Relaxed structures: R-3m NaErS2(10-14) on Fd-3m Si(110)

4 cells of NaErS2(10-14) on 6 of Si(110), with [04-4-1] along [001]; the film is strained by +3.4% and −2.8% in the plane and +0.3% along its normal. The learned potential PET-MAD placed the film on the substrate, for up to three pairs of terminations. DFT then relaxed up to 6 Å on each side of the interface, with the rest of the substrate held and the rest of the film rigid, and the same atoms of each slab alone.

The interface (28 Er, 12 H, 28 Na, 56 S and 144 Si atoms), relaxed in r2SCAN+rVV10:
268
Lattice="0 10.862 0 -11.5209 0 0 0 0 56" pbc="T T F"
H -11.513 2.223 6.908
H -7.673 2.223 6.908
H -3.832 2.223 6.908
H -9.589 4.58 6.908
H -5.749 4.58 6.908
H -1.909 4.58 6.908
H -11.513 7.654 6.908
H -7.673 7.654 6.908
H -3.832 7.654 6.908
H -9.589 10.011 6.908
H -5.749 10.011 6.908
H -1.909 10.011 6.908
Si -9.593 0.02 8.123
Si -5.753 0.02 8.123
Si -1.913 0.02 8.123
Si -11.513 1.355 8.124
Si -7.672 1.355 8.124
Si -3.832 1.355 8.124
Si -9.593 5.451 8.123
Si -5.753 5.451 8.123
Si -1.913 5.451 8.123
Si -11.513 6.786 8.124
Si -7.672 6.786 8.124
Si -3.832 6.786 8.124
Si -11.515 2.723 10.024
Si -7.675 2.723 10.024
Si -3.834 2.723 10.024
Si -9.594 4.077 10.023
Si -5.754 4.077 10.023
Si -1.914 4.077 10.023
Si -11.515 8.154 10.024
Si -7.675 8.154 10.024
Si -3.834 8.154 10.024
Si -9.594 9.508 10.023
Si -5.754 9.508 10.023
Si -1.914 9.508 10.023
Si -9.599 0.004 11.938
Si -5.758 0.004 11.938
Si -1.918 0.004 11.938
Si -11.517 1.359 11.937
Si -7.677 1.359 11.937
Si -3.836 1.359 11.937
Si -9.599 5.435 11.938
Si -5.758 5.435 11.938
Si -1.918 5.435 11.938
Si -11.517 6.79 11.937
Si -7.677 6.79 11.937
Si -3.836 6.79 11.937
Si -7.681 2.716 13.851
Si -3.84 2.716 13.851
Si 0 2.716 13.851
Si -9.601 4.073 13.851
Si -5.76 4.073 13.851
Si -1.92 4.073 13.851
Si -7.681 8.146 13.851
Si -3.84 8.146 13.851
Si 0 8.146 13.851
Si -9.601 9.504 13.851
Si -5.76 9.504 13.851
Si -1.92 9.504 13.851
Si -9.601 0 15.771
Si -5.76 0 15.771
Si -1.92 0 15.771
Si -7.681 1.358 15.771
Si -3.84 1.358 15.771
Si 0 1.358 15.771
Si -9.601 5.431 15.771
Si -5.76 5.431 15.771
Si -1.92 5.431 15.771
Si -7.681 6.789 15.771
Si -3.84 6.789 15.771
Si 0 6.789 15.771
Si -7.681 2.716 17.691
Si -3.84 2.716 17.691
Si 0 2.716 17.691
Si -9.601 4.073 17.691
Si -5.76 4.073 17.691
Si -1.92 4.073 17.691
Si -7.681 8.146 17.691
Si -3.84 8.146 17.691
Si 0 8.146 17.691
Si -9.601 9.504 17.691
Si -5.76 9.504 17.691
Si -1.92 9.504 17.691
Si -9.601 0 19.611
Si -5.76 0 19.611
Si -1.92 0 19.611
Si -7.681 1.358 19.611
Si -3.84 1.358 19.611
Si 0 1.358 19.611
Si -9.601 5.431 19.611
Si -5.76 5.431 19.611
Si -1.92 5.431 19.611
Si -7.681 6.789 19.611
Si -3.84 6.789 19.611
Si 0 6.789 19.611
Si -7.681 2.716 21.532
Si -3.84 2.716 21.532
Si 0 2.716 21.532
Si -9.601 4.073 21.532
Si -5.76 4.073 21.532
Si -1.92 4.073 21.532
Si -7.681 8.146 21.532
Si -3.84 8.146 21.532
Si 0 8.146 21.532
Si -9.601 9.504 21.532
Si -5.76 9.504 21.532
Si -1.92 9.504 21.532
Si -9.601 0 23.452
Si -5.76 0 23.452
Si -1.92 0 23.452
Si -7.681 1.358 23.452
Si -3.84 1.358 23.452
Si 0 1.358 23.452
Si -9.601 5.431 23.452
Si -5.76 5.431 23.452
Si -1.92 5.431 23.452
Si -7.681 6.789 23.452
Si -3.84 6.789 23.452
Si 0 6.789 23.452
Si -7.69 2.749 25.349
Si -5.743 9.493 25.344
Si -3.828 2.716 25.35
Si -0.026 2.705 25.42
Si -9.623 4.077 25.368
Si -5.749 4.084 25.387
Si -1.933 4.091 25.402
Si -7.656 8.143 25.362
Si -3.832 8.121 25.436
Si -11.51 8.154 25.351
Si -9.585 9.497 25.366
Si -1.906 9.486 25.41
Si -5.74 0.02 27.212
Si -7.675 1.325 27.235
Si -3.8 1.318 27.215
Si -9.557 5.472 27.244
Si -9.617 0.001 27.265
Si -5.773 5.392 27.348
Si -0.011 6.75 27.256
Si -7.652 6.822 27.292
Si -11.518 1.341 27.385
Si -1.943 5.453 27.357
Si -3.88 6.802 27.446
Si -1.908 10.806 27.387
Si -7.611 3.033 28.782
Si -11.495 8.416 28.853
Si -3.741 2.493 29.179
Si -11.288 2.846 29.208
Si -1.897 3.957 29.176
Si -7.726 8.172 29.183
Si -9.581 9.611 29.244
Si -5.967 9.74 29.197
Si -5.571 3.991 29.267
Si -9.478 4.339 29.283
Si -4.168 8.281 29.344
Si -2.043 9.408 29.391
S -11.014 2.104 31.328
S -2.1 4.812 31.265
S -4.651 7.561 31.455
S -1.816 10.273 31.496
Er -2.229 2.108 31.652
Na -7.609 2.26 31.919
Er -4.902 4.913 31.903
Er -10.397 10.361 31.882
Na -5.013 10.431 31.918
Na -10.45 4.933 31.975
Na -1.746 7.494 31.967
Er -7.674 7.771 32.001
S -10.398 7.689 32.134
S -4.832 2.268 32.243
S -7.514 5.104 32.208
S -7.841 10.404 32.24
S -1.936 2.174 34.428
S -10.698 10.42 34.638
S -4.74 4.99 34.662
Na -10.448 2.281 34.829
Er -4.672 2.302 34.814
Na -1.781 4.935 34.834
Er -7.522 5.026 34.819
Er -10.412 7.733 34.793
S -7.676 7.695 34.767
Na -4.675 7.713 34.832
S -7.442 2.348 34.931
S -10.324 5.03 34.888
S -1.681 7.734 34.859
S -4.532 10.448 34.891
Er -1.837 10.402 34.853
Na -7.582 10.451 34.895
S -4.712 2.262 37.517
S -7.592 4.978 37.517
S -10.472 7.693 37.517
S -1.832 10.409 37.517
Er -7.486 2.31 37.603
Na -1.727 2.311 37.603
Er -10.366 5.026 37.603
Na -4.607 5.027 37.603
Na -7.487 7.742 37.603
Er -1.726 7.741 37.603
Na -10.368 10.458 37.603
Er -4.606 10.457 37.603
S -10.264 2.361 37.69
S -1.624 5.076 37.69
S -4.504 7.792 37.69
S -7.384 10.507 37.69
S -7.547 2.305 40.313
S -10.427 5.021 40.313
S -1.786 7.736 40.313
S -4.666 10.452 40.313
Er -10.321 2.353 40.4
Na -4.562 2.354 40.4
Na -7.442 5.069 40.4
Er -1.68 5.069 40.4
Na -10.322 7.785 40.4
Er -4.56 7.784 40.4
Er -7.441 10.5 40.4
Na -1.681 10.501 40.4
S -1.579 2.404 40.486
S -4.459 5.119 40.486
S -7.339 7.835 40.486
S -10.219 10.55 40.486
S -10.382 2.348 43.11
S -1.741 5.063 43.11
S -4.621 7.779 43.11
S -7.501 10.494 43.11
Na -7.397 2.397 43.196
Er -1.635 2.396 43.197
Na -10.277 5.112 43.196
Er -4.515 5.112 43.197
Er -7.395 7.827 43.197
Na -1.636 7.828 43.196
Er -10.275 10.543 43.197
Na -4.516 10.543 43.196
S -4.413 2.446 43.283
S -7.293 5.162 43.283
S -10.174 7.877 43.283
S -1.533 10.593 43.283
S -1.692 2.385 45.947
S -4.572 5.1 45.947
S -7.452 7.816 45.947
S -10.332 10.531 45.947
S -7.225 2.422 46.049
Er -4.439 2.421 46.044
S -10.105 5.138 46.049
Er -7.32 5.137 46.044
Er -10.2 7.852 46.044
S -1.464 7.853 46.049
S -4.344 10.569 46.049
Er -1.559 10.568 46.044
Na -10.228 2.392 46.051
Na -1.587 5.108 46.051
Na -4.467 7.823 46.051
Na -7.348 10.539 46.051
Er -7.353 2.329 48.692
Er -10.233 5.044 48.692
Er -1.593 7.76 48.692
Er -4.473 10.475 48.692
S -4.572 2.338 48.776
S -7.452 5.054 48.776
S -10.332 7.769 48.776
S -1.691 10.485 48.776
Na -1.497 2.413 48.855
Na -4.377 5.129 48.855
Na -7.258 7.844 48.855
Na -10.138 10.56 48.855
S -10.019 2.431 48.991
S -1.378 5.147 48.991
S -4.258 7.862 48.991
S -7.139 10.578 48.991

The strained slab of R-3m NaErS2(10-14) alone (28 Er, 28 Na and 56 S atoms), relaxed in r2SCAN+rVV10:
112
Lattice="0 10.862 0 -11.5209 0 0 0 0 30.24" pbc="T T F"
S -10.679 2.19 6.597
S -2.038 4.905 6.597
S -4.919 7.621 6.597
S -7.799 10.336 6.597
Na -7.676 2.235 6.697
Na -10.553 4.951 6.698
Na -1.913 7.667 6.697
Na -4.796 10.382 6.697
S -4.569 2.319 6.808
S -7.449 5.034 6.808
S -10.329 7.75 6.808
S -1.688 10.465 6.808
Er -1.805 2.307 6.905
Er -4.685 5.022 6.905
Er -7.566 7.737 6.905
Er -10.446 10.453 6.905
Er -4.697 2.237 9.513
S -1.931 2.222 9.501
Na -10.431 2.271 9.492
S -4.811 4.937 9.501
Er -7.577 4.953 9.513
Na -1.789 4.986 9.491
Er -10.458 7.668 9.513
S -7.691 7.652 9.501
Na -4.669 7.702 9.491
S -10.571 10.368 9.501
Na -7.548 10.417 9.491
Er -1.817 10.384 9.513
S -7.425 2.292 9.611
S -10.305 5.008 9.611
S -1.665 7.724 9.611
S -4.545 10.439 9.611
S -4.717 2.225 12.238
S -7.597 4.941 12.238
S -10.477 7.656 12.238
S -1.836 10.372 12.238
Er -7.491 2.273 12.325
Na -1.732 2.274 12.324
Er -10.371 4.989 12.325
Na -4.612 4.99 12.324
Na -7.492 7.705 12.324
Er -1.73 7.705 12.325
Na -10.372 10.421 12.324
Er -4.611 10.42 12.325
S -10.269 2.324 12.411
S -1.629 5.039 12.411
S -4.509 7.755 12.411
S -7.389 10.47 12.411
S -7.551 2.268 15.034
S -10.432 4.984 15.034
S -1.791 7.699 15.034
S -4.671 10.415 15.034
Er -10.325 2.316 15.121
Na -4.567 2.317 15.121
Na -7.447 5.033 15.121
Er -1.685 5.032 15.121
Na -10.327 7.748 15.121
Er -4.565 7.747 15.121
Er -7.445 10.463 15.121
Na -1.686 10.464 15.121
S -1.583 2.367 15.207
S -4.463 5.082 15.207
S -7.344 7.798 15.207
S -10.224 10.513 15.207
S -10.386 2.311 17.831
S -1.746 5.027 17.831
S -4.626 7.742 17.831
S -7.506 10.457 17.831
Na -7.401 2.36 17.917
Er -1.639 2.359 17.918
Na -10.282 5.075 17.917
Er -4.52 5.075 17.918
Er -7.4 7.79 17.918
Na -1.641 7.791 17.917
Er -10.28 10.506 17.918
Na -4.521 10.506 17.917
S -4.418 2.409 18.004
S -7.298 5.125 18.004
S -10.178 7.84 18.004
S -1.538 10.556 18.004
S -1.696 2.348 20.669
S -4.577 5.063 20.669
S -7.457 7.779 20.669
S -10.337 10.494 20.669
Na -10.232 2.355 20.772
S -7.229 2.385 20.77
Er -4.444 2.384 20.765
S -10.11 5.101 20.77
Er -7.324 5.1 20.765
Na -1.592 5.071 20.772
Er -10.205 7.815 20.765
Na -4.472 7.786 20.772
S -1.469 7.816 20.77
Na -7.352 10.502 20.772
S -4.349 10.532 20.77
Er -1.564 10.531 20.765
Er -7.358 2.292 23.414
Er -10.238 5.007 23.414
Er -1.597 7.723 23.414
Er -4.478 10.438 23.414
S -4.576 2.301 23.498
S -7.457 5.017 23.498
S -10.337 7.732 23.498
S -1.696 10.448 23.498
Na -1.502 2.377 23.576
Na -4.382 5.092 23.576
Na -7.262 7.807 23.576
Na -10.143 10.523 23.576
S -10.024 2.394 23.712
S -1.383 5.11 23.712
S -4.263 7.825 23.712
S -7.143 10.541 23.712
